Monoclinic Fr2Tl3I5 from first principles

The starting structure is a guess, made by putting other elements into another crystal's structure, with its cell estimated from like compounds, by learned potentials and a fit to DFT's volumes.

Structure relaxed by HSE06 in our DFT code. Relaxed separately: r2SCAN (our DFT code) and the machine-learned potential PET-MAD-S 1.6.

Computing times, on virtual CPUs of a shared AMD EPYC server
Method | k-points | One run
HSE06 (our DFT code) | 6×6×6 | 92 s on 16 CPUs
HSE06 (VASP) | 3×3×3 | not given
r2SCAN (our DFT code) | 6×6×6 | 2.9 min on 2 CPUs
r2SCAN+D3(BJ)-ATM (our DFT code) | 6×6×6 | 1.7 min on 2 CPUs
HSEsol (VASP) | 3×3×3 | not given
PET-MAD-S 1.6 | n/a | under 1 s on 1 CPU
One run is the wall time to compute the 10-atom cell from scratch, at fixed geometry with those k-points, plus any analysis of its bands, orbitals and charges, which differs between methods. Semilocal runs correct the energies, forces and stresses of HSE06 (VASP) for a coarse k-mesh, and a single run's time leaves them out.

Spin-orbit coupling is left out of the properties listed below, though the crystal holds I and Tl. The formation energy's elemental references include the I2 molecule.

data_Fr2Tl3I5
_symmetry_space_group_name_H-M 'C2/m'
_symmetry_Int_Tables_number 12
_cell_length_a 18.707
_cell_length_b 5.215
_cell_length_c 13.362
_cell_angle_alpha 90
_cell_angle_beta 125.97
_cell_angle_gamma 90
loop_
_atom_site_label
_atom_site_fract_x
_atom_site_fract_y
_atom_site_fract_z
I1 0 0.5 0.5
I2 0.2002 0 0.3045
I3 0.4106 0 0.0849
Tl1 0 0 0
Tl2 0.615 0 0.3715
Fr1 0.1682 0 0.7656

Fr has 7 I at 4.01 to 4.06 Å.

At 0 K, PBEsol in our DFT code finds no imaginary vibration at the zone centre.

Band gap (eV): HSE06 gives 3.58, r2SCAN gives 3.13
Formation energy (eV/atom): HSE06 gives −1.147, r2SCAN gives −1.239, PET-MAD-S 1.6 gives −1.257
Volume per atom (Å³): HSE06 gives 52.75, r2SCAN gives 51.64, PET-MAD-S 1.6 gives 50.55
Bulk modulus (GPa): PET-MAD-S 1.6 gives 11
Harmonic-mean electron mass (m_e): r2SCAN gives 0.920
Shear modulus (GPa): PET-MAD-S 1.6 gives 4

In HSE06 the gap is indirect; the conduction edge is mainly Tl p and I s.